Relaxed surfaces of YPd5Hg2 (I4/mmm)

Miller indices refer to the conventional cell with roughly a = 4.2 Å, c = 15.8 Å. A slab's termination, or an adsorbate's site, needn't be the most stable one. Unless it was free, the lattice is the bulk crystal's, which may come from another functional.

A (001) slab (4 Hg, 10 Pd and 2 Y atoms), relaxed in r2SCAN:
16
Lattice="4.2264 0 0 0 4.2264 0 0 0 30.8454" pbc="T T F"
Hg 0 0 7.835
Pd 2.113 0 9.6
Pd 0 2.113 9.6
Pd 0 0 11.545
Y 2.113 2.113 11.506
Pd 2.113 0 13.493
Pd 0 2.113 13.493
Hg 0 0 15.382
Hg 2.113 2.113 15.463
Pd 2.113 0 17.353
Pd 0 2.113 17.353
Y 0 0 19.34
Pd 2.113 2.113 19.301
Pd 2.113 0 21.246
Pd 0 2.113 21.246
Hg 2.113 2.113 23.011

A (114) slab (10 Hg, 25 Pd and 5 Y atoms), relaxed in r2SCAN:
40
Lattice="5.977 0 0 2.9885 9.8385 0 0 0 24.8464" pbc="T T F"
Hg 5.977 9.267 7.332
Hg 2.989 9.287 7.491
Y 5.977 4.323 7.717
Pd 1.513 1.844 7.78
Pd 4.465 1.844 7.779
Pd 2.989 4.336 7.832
Pd 4.468 6.809 7.783
Pd 7.486 6.809 7.783
Pd 1.475 0.088 10.044
Pd 4.502 0.088 10.044
Hg 2.989 7.486 10.04
Hg 5.977 7.568 10.002
Y 2.989 2.569 10.1
Pd 5.977 2.574 10.066
Pd 4.52 5.046 10.091
Pd 7.434 5.046 10.091
Pd 2.989 0.761 12.423
Y 5.977 0.761 12.423
Hg 2.988 5.687 12.435
Hg 5.977 5.673 12.411
Pd 4.485 8.115 12.376
Pd 7.469 8.115 12.377
Pd 1.496 3.245 12.469
Pd 4.48 3.245 12.47
Y 5.976 8.791 14.746
Pd 1.475 1.433 14.802
Pd 4.502 1.433 14.803
Hg 2.988 3.792 14.845
Hg 5.977 3.874 14.806
Pd 4.445 6.314 14.755
Pd 7.508 6.314 14.756
Pd 2.989 8.786 14.781
Pd 5.976 7.024 17.014
Pd 1.479 4.551 17.063
Pd 4.497 4.551 17.063
Y 2.988 7.037 17.129
Pd 4.501 9.516 17.067
Pd 7.452 9.516 17.066
Hg 5.977 2.073 17.355
Hg 2.988 2.094 17.514

A (100) slab (10 Hg, 25 Pd and 5 Y atoms), relaxed in r2SCAN:
40
Lattice="4.2264 0 0 0 15.6297 0 0 0 23.7528" pbc="T T F"
Hg 2.113 3.909 7.316
Hg 2.113 11.72 7.316
Y 2.113 7.815 7.738
Pd 0 2.016 7.784
Pd 0 5.818 7.826
Pd 0 9.812 7.826
Pd 0 13.614 7.784
Pd 2.113 0 7.86
Y 0 0 9.783
Pd 2.113 2.019 9.768
Hg 0 3.894 9.755
Pd 2.113 5.843 9.77
Pd 0 7.815 9.77
Pd 2.113 9.787 9.77
Hg 0 11.736 9.755
Pd 2.113 13.611 9.768
Pd 2.113 0 11.876
Pd 0 1.965 11.876
Hg 2.113 3.857 11.876
Pd 0 5.803 11.876
Y 2.113 7.815 11.876
Pd 0 9.826 11.876
Hg 2.113 11.773 11.876
Pd 0 13.665 11.876
Y 0 0 13.969
Pd 2.113 2.019 13.985
Hg 0 3.894 13.997
Pd 2.113 5.843 13.983
Pd 0 7.815 13.983
Pd 2.113 9.787 13.983
Hg 0 11.736 13.997
Pd 2.113 13.611 13.985
Pd 2.113 0 15.893
Pd 0 5.818 15.927
Pd 0 9.812 15.927
Pd 0 2.016 15.969
Y 2.113 7.815 16.015
Pd 0 13.614 15.969
Hg 2.113 3.909 16.436
Hg 2.113 11.72 16.436

A (001) slab (4 Hg, 10 Pd and 2 Y atoms), relaxed in r2SCAN:
16
Lattice="4.2264 0 0 0 4.2264 0 0 0 31.014" pbc="T T F"
Hg 0 0 7.831
Pd 2.113 0 9.697
Pd 0 2.113 9.697
Y 0 0 11.567
Pd 2.113 2.113 11.672
Pd 2.113 0 13.604
Pd 0 2.113 13.604
Hg 0 0 15.525
Hg 2.113 2.113 15.489
Pd 2.113 0 17.41
Pd 0 2.113 17.41
Pd 0 0 19.342
Y 2.113 2.113 19.447
Pd 2.113 0 21.317
Pd 0 2.113 21.317
Hg 2.113 2.113 23.183

A (113) slab (16 Hg, 40 Pd and 8 Y atoms), relaxed in r2SCAN:
64
Lattice="5.977 0 0 2.9885 18.0186 0 0 0 25.7111" pbc="T T F"
Hg 5.98 9.986 7.631
Pd 1.459 7.476 8.155
Pd 4.518 7.477 8.154
Y 5.977 5.101 8.43
Pd 2.988 5.121 8.533
Hg 2.988 0.283 8.578
Hg 5.976 0.35 8.772
Pd 1.526 2.702 8.817
Pd 4.449 2.702 8.817
Pd 4.46 16.016 9.399
Pd 7.494 16.016 9.399
Y 5.976 13.585 9.574
Pd 2.988 13.594 9.73
Pd 4.525 11.134 9.921
Pd 7.429 11.135 9.92
Hg 2.989 8.815 10.013
Hg 5.977 8.667 10.259
Pd 1.49 6.241 10.667
Pd 4.485 6.243 10.666
Y 2.988 3.784 11.036
Pd 5.976 3.772 10.988
Pd 1.479 1.323 11.284
Pd 4.499 1.322 11.284
Hg 5.978 17.01 11.514
Hg 2.989 16.954 11.582
Pd 4.532 14.552 11.891
Pd 7.422 14.55 11.892
Pd 5.976 12.114 12.15
Y 2.988 12.093 12.164
Pd 4.474 9.604 12.448
Pd 7.482 9.603 12.449
Hg 2.989 7.239 12.826
Hg 5.977 7.149 12.885
Pd 1.484 4.785 13.262
Pd 4.492 4.784 13.263
Y 5.977 2.296 13.547
Pd 2.989 2.275 13.561
Pd 4.532 17.857 13.819
Pd 7.423 17.855 13.82
Hg 2.988 15.453 14.129
Hg 5.976 15.397 14.197
Pd 4.466 13.066 14.427
Pd 7.486 13.066 14.427
Pd 2.989 10.616 14.723
Y 5.977 10.604 14.675
Pd 1.498 8.148 15.044
Pd 4.48 8.146 15.045
Hg 2.988 5.721 15.452
Hg 5.976 5.574 15.698
Pd 1.536 3.254 15.791
Pd 4.441 3.254 15.791
Pd 5.978 0.794 15.981
Y 2.989 0.803 16.137
Pd 4.46 16.391 16.312
Pd 7.494 16.39 16.312
Pd 4.517 11.687 16.894
Pd 7.439 11.687 16.894
Hg 2.989 14.038 16.94
Hg 5.977 14.105 17.133
Pd 5.977 9.267 17.178
Y 2.988 9.287 17.281
Pd 1.529 6.912 17.556
Pd 4.448 6.912 17.557
Hg 2.985 4.403 18.08

A (113) slab (16 Hg, 40 Pd and 8 Y atoms), relaxed in r2SCAN:
64
Lattice="5.977 0 0 2.9885 18.0186 0 0 0 25.6273" pbc="T T F"
Hg 5.972 3.263 7.625
Pd 1.417 0.675 8.116
Pd 4.561 0.675 8.116
Y 5.978 16.351 8.368
Hg 2.989 11.513 8.531
Pd 2.988 16.305 8.485
Hg 5.977 11.562 8.711
Pd 4.459 13.917 8.772
Pd 7.495 13.916 8.773
Pd 4.496 9.225 9.357
Pd 7.458 9.225 9.358
Y 2.988 6.778 9.549
Pd 5.976 6.826 9.692
Hg 2.989 2.035 9.919
Pd 1.461 4.361 9.867
Pd 4.515 4.361 9.867
Hg 5.977 1.85 10.238
Pd 4.516 17.457 10.616
Pd 7.438 17.456 10.617
Pd 5.977 15.005 10.928
Y 2.988 15.018 10.988
Pd 4.499 12.556 11.244
Pd 7.458 12.557 11.245
Hg 2.989 10.227 11.475
Hg 5.977 10.163 11.532
Pd 1.544 7.767 11.851
Pd 4.433 7.766 11.852
Pd 2.988 5.313 12.076
Y 5.977 5.312 12.146
Pd 1.506 2.819 12.403
Pd 4.473 2.818 12.404
Hg 2.989 0.432 12.756
Hg 5.977 0.399 12.871
Pd 4.471 16.03 13.224
Pd 7.481 16.031 13.223
Y 5.977 13.538 13.481
Pd 2.989 13.537 13.552
Pd 4.433 11.083 13.776
Pd 7.521 11.083 13.775
Hg 5.977 8.686 14.096
Hg 2.988 8.622 14.152
Pd 1.478 6.293 14.383
Pd 4.496 6.293 14.382
Y 2.989 3.832 14.639
Pd 5.977 3.845 14.699
Pd 1.461 1.392 15.011
Pd 4.516 1.394 15.011
Hg 5.977 17 15.39
Hg 2.988 16.815 15.709
Pd 4.516 14.488 15.76
Pd 7.439 14.488 15.76
Pd 5.978 12.024 15.935
Y 2.989 12.071 16.079
Pd 4.496 9.624 16.269
Pd 7.458 9.624 16.27
Pd 1.518 4.932 16.855
Pd 4.459 4.933 16.855
Hg 5.977 7.288 16.916
Pd 2.989 2.544 17.143
Hg 2.988 7.336 17.096
Y 5.976 2.499 17.259
Pd 1.572 0.156 17.511
Pd 4.405 0.156 17.511
Hg 5.982 15.586 18.002

A (116) slab (12 Hg, 30 Pd and 6 Y atoms), relaxed in r2SCAN:
48
Lattice="5.977 0 0 0 11.8934 0 0 0 27.1456" pbc="T T F"
Hg 0 7.934 7.661
Pd 1.547 10.111 8.402
Pd 4.43 10.111 8.402
Y 2.989 0.624 8.745
Pd 0 0.646 8.856
Pd 1.478 3.036 9.248
Pd 4.499 3.036 9.248
Hg 2.989 5.491 9.289
Hg 0 5.491 9.446
Pd 1.539 7.795 10.119
Pd 4.438 7.795 10.119
Y 0 10.23 10.706
Pd 2.989 10.255 10.747
Pd 1.521 0.798 11.188
Pd 4.456 0.798 11.188
Hg 0 3.216 11.582
Hg 2.989 3.279 11.558
Pd 1.481 5.615 12.022
Pd 4.496 5.615 12.022
Pd 0 8.006 12.623
Y 2.989 8.009 12.618
Pd 1.483 10.434 13.179
Pd 4.494 10.434 13.179
Hg 2.989 0.931 13.557
Hg 0 0.957 13.589
Pd 1.506 3.348 13.966
Pd 4.471 3.348 13.966
Y 0 5.772 14.527
Pd 2.989 5.775 14.522
Pd 1.507 8.167 15.124
Pd 4.47 8.167 15.124
Hg 0 10.503 15.588
Hg 2.989 10.565 15.563
Pd 1.468 1.09 15.958
Pd 4.509 1.09 15.958
Pd 0 3.526 16.399
Y 2.989 3.552 16.44
Pd 1.449 5.986 17.026
Pd 4.528 5.986 17.026
Hg 2.989 8.29 17.7
Hg 0 8.29 17.856
Pd 1.51 10.745 17.898
Pd 4.467 10.745 17.898
Pd 2.989 1.242 18.29
Y 0 1.264 18.4
Pd 1.442 3.67 18.744
Pd 4.535 3.67 18.744
Hg 2.989 5.847 19.484

A (316) slab (18 Hg, 45 Pd and 9 Y atoms), relaxed in r2SCAN:
72
Lattice="10.2824 0 0 -3.3337 11.4166 0 0 0 26.0406" pbc="T T F"
Hg 6.211 5.404 7.345
Pd 4.965 0.937 8.309
Pd 8.228 6.958 8.329
Hg 6.134 8.747 8.327
Y 0.801 7.38 8.471
Pd 7.691 1.669 8.595
Hg 2.947 2.755 8.6
Pd 0.166 2.413 8.761
Pd 3.497 8.093 8.762
Pd 5.664 3.526 9.261
Pd -1.098 9.313 9.305
Y 8.505 4.241 9.492
Pd 1.65 9.905 9.586
Hg -3.048 11.228 9.62
Hg 3.808 5.515 9.693
Pd 1.095 4.858 9.787
Pd 4.458 10.552 9.778
Pd 3.068 0.414 10.336
Pd 6.537 6.121 10.349
Pd -0.826 6.763 10.737
Y 5.953 1.094 10.811
Pd 1.949 7.401 10.997
Pd 8.814 1.728 11.065
Hg 1.29 2.342 11.224
Hg 4.741 8.09 11.203
Pd 3.984 3.098 11.5
Pd 7.459 8.718 11.461
Pd 6.834 3.684 11.874
Y 0.002 9.38 11.887
Pd -0.668 4.303 12.164
Pd 2.828 9.993 12.222
Hg 5.603 10.675 12.341
Hg 2.08 5.006 12.397
Pd 4.841 5.637 12.604
Pd -1.984 11.329 12.593
Pd 4.202 0.571 13.02
Y 7.677 6.28 13.02
Pd 7.055 1.23 13.447
Pd 0.23 6.922 13.436
Hg 2.991 7.554 13.644
Hg -0.533 1.884 13.7
Pd 2.243 2.567 13.819
Pd 5.739 8.257 13.877
Y 5.068 3.18 14.154
Pd -1.763 8.875 14.167
Pd 1.087 9.462 14.541
Pd 7.895 3.842 14.58
Hg 0.33 4.47 14.838
Hg 3.781 10.217 14.816
Pd 3.122 5.159 15.043
Pd 6.54 10.832 14.975
Y 2.451 0.049 15.23
Pd 5.897 5.797 15.304
Pd 5.337 0.729 15.705
Pd -1.467 6.438 15.692
Pd 0.613 2.008 16.262
Hg 1.263 7.045 16.348
Pd 3.976 7.702 16.254
Hg 8.119 1.331 16.421
Pd 3.42 2.655 16.455
Y 6.848 8.318 16.548
Pd 6.168 3.247 16.735
Pd -0.594 9.034 16.78
Pd 1.573 4.467 17.279
Pd 4.905 10.146 17.279
Hg 2.124 9.805 17.441
Pd -2.621 10.891 17.446
Y 4.27 5.18 17.569
Pd 3.439 0.206 17.731
Hg -1.063 3.813 17.713
Pd 7.125 5.602 17.712
Hg -1.14 7.155 18.696

A (215) slab (14 Hg, 35 Pd and 7 Y atoms), relaxed in r2SCAN with the first 20 atoms held:
56
Lattice="9.4505 0 0 -4.7253 9.1324 0 0 0 26.4088" pbc="T T F"
Pd 0.945 3.423 11.267
Pd 2.835 1.244 11.48
Hg 0 8.27 11.65
Pd 1.89 6.091 11.863
Y 3.78 3.912 12.076
Pd 5.67 1.733 12.289
Hg 2.835 8.687 12.502
Pd 4.725 6.58 12.672
Pd 6.615 4.401 12.885
Pd -0.945 2.222 13.098
Hg 0.945 0.115 13.267
Pd -1.89 7.069 13.481
Y 0 4.89 13.694
Pd 1.89 2.711 13.907
Hg 3.78 0.532 14.12
Pd 0.945 7.558 14.289
Pd 2.835 5.379 14.502
Pd 4.725 3.2 14.715
Hg 6.615 1.093 14.885
Pd 3.78 8.047 15.098
Hg 4.281 4.137 7.545
Pd 6.861 3.662 8
Hg -1.98 6.321 8.185
Pd 8.627 1.546 8.314
Pd -3.645 8.57 8.438
Pd -0.012 4.264 8.753
Y 1.884 2.055 8.898
Hg 0.916 6.906 8.897
Pd -0.965 8.936 9.155
Pd 2.652 4.787 9.547
Pd 4.732 2.4 9.703
Hg 3.725 7.334 9.745
Pd 6.574 0.285 9.88
Pd 5.583 5.146 10.195
Y 7.567 2.968 10.542
Pd 0.003 0.729 10.753
Hg -2.847 7.645 10.877
Pd -0.907 5.64 11.075
Y 5.669 5.839 15.247
Pd -1.86 3.662 15.493
Hg 0.028 1.579 15.698
Pd -2.8 8.538 15.863
Pd -0.93 6.362 16.051
Pd 1.008 4.113 16.338
Pd -0.007 9 16.684
Hg 2.8 1.997 16.978
Pd 3.839 4.557 17.043
Y 1.901 6.767 16.951
Pd 7.536 0.305 17.383
Hg 5.658 2.416 17.619
Pd 4.747 7.153 17.584
Pd 6.607 5.015 17.781
Pd 0.764 0.557 18.137
Y -1.938 7.694 18.344
Hg -0.842 2.789 18.457
Pd -0.201 5.466 18.467

A (116) slab (12 Hg, 30 Pd and 6 Y atoms), relaxed in r2SCAN:
48
Lattice="5.977 0 0 0 11.8934 0 0 0 27.0185" pbc="T T F"
Hg 0 3.057 7.879
Pd 1.594 5.215 8.193
Pd 4.383 5.215 8.193
Y 0 7.449 8.622
Pd 2.989 7.509 8.81
Hg 2.989 0.343 9.211
Pd 1.498 9.83 9.22
Pd 4.479 9.83 9.22
Hg 0 0.328 9.279
Pd 1.553 2.605 10.114
Pd 4.424 2.605 10.114
Pd 0 5.097 10.578
Y 2.989 5.112 10.633
Pd 1.443 7.542 11.112
Pd 4.534 7.542 11.112
Hg 2.989 9.951 11.542
Hg 0 10.052 11.561
Pd 1.525 0.47 11.979
Pd 4.453 0.47 11.979
Y 0 2.859 12.557
Pd 2.989 2.891 12.55
Pd 1.481 5.292 13.06
Pd 4.496 5.292 13.06
Hg 0 7.707 13.508
Hg 2.989 7.698 13.51
Pd 1.507 10.113 13.958
Pd 4.47 10.113 13.958
Pd 0 0.621 14.468
Y 2.989 0.652 14.462
Pd 1.464 3.041 15.04
Pd 4.513 3.041 15.04
Hg 2.989 5.353 15.457
Hg 0 5.454 15.477
Pd 1.545 7.863 15.906
Pd 4.432 7.863 15.906
Y 0 10.293 16.386
Pd 2.989 10.308 16.44
Pd 1.435 0.906 16.904
Pd 4.542 0.906 16.904
Hg 2.989 3.183 17.74
Hg 0 3.168 17.807
Pd 1.49 5.575 17.798
Pd 4.487 5.575 17.798
Pd 0 7.896 18.208
Y 2.989 7.956 18.396
Pd 1.395 10.19 18.825
Pd 4.582 10.19 18.825
Hg 2.989 0.454 19.14

A (113) slab (16 Hg, 40 Pd and 8 Y atoms), relaxed in r2SCAN with the first 24 atoms held:
64
Lattice="5.977 0 0 2.9885 18.0186 0 0 0 25.3557" pbc="T T F"
Y 2.989 3.805 10.911
Pd 5.977 3.805 10.911
Pd 1.494 1.348 11.225
Pd 4.483 1.348 11.225
Hg 2.989 16.91 11.538
Hg 5.977 16.984 11.58
Pd 4.483 14.527 11.894
Pd 7.471 14.527 11.894
Y 2.989 12.071 12.207
Pd 5.977 12.071 12.207
Pd 4.483 9.614 12.521
Pd 7.471 9.614 12.521
Hg 5.977 7.158 12.835
Hg 2.989 7.231 12.877
Pd 1.494 4.774 13.19
Pd 4.483 4.774 13.19
Pd 2.989 2.318 13.504
Y 5.977 2.318 13.504
Pd 4.483 17.88 13.817
Pd 7.471 17.88 13.817
Hg 5.977 15.423 14.131
Hg 2.989 15.497 14.173
Pd 4.483 13.04 14.486
Pd 7.471 13.04 14.486
Hg 5.977 9.884 7.429
Hg 2.987 10.315 7.686
Pd 1.541 7.626 8.148
Pd 4.436 7.626 8.148
Y 5.978 5.205 8.375
Pd 2.989 5.201 8.452
Hg 2.989 0.324 8.629
Pd 1.511 2.756 8.73
Pd 4.466 2.756 8.73
Hg 5.977 0.375 8.782
Pd 4.486 16.02 9.398
Pd 7.467 16.02 9.397
Y 5.978 13.584 9.623
Pd 2.988 13.575 9.717
Pd 4.508 11.132 9.918
Pd 7.445 11.132 9.918
Hg 2.989 8.694 10.284
Hg 5.977 8.726 10.252
Pd 1.475 6.255 10.628
Pd 4.502 6.256 10.627
Pd 2.989 10.614 14.775
Y 5.977 10.597 14.754
Pd 1.502 8.125 15.058
Pd 4.476 8.123 15.058
Hg 5.977 5.597 15.635
Pd 1.49 3.228 15.698
Pd 4.486 3.228 15.698
Hg 2.989 5.589 15.698
Pd 5.978 0.805 15.979
Y 2.989 0.833 16.087
Pd 4.487 16.413 16.31
Pd 7.468 16.414 16.309
Pd 4.507 11.726 16.957
Pd 7.448 11.726 16.957
Hg 2.989 14.082 16.959
Hg 5.978 14.131 17.12
Pd 5.979 9.347 17.231
Y 2.99 9.314 17.319
Pd 1.471 7.018 17.548
Pd 4.508 7.019 17.548
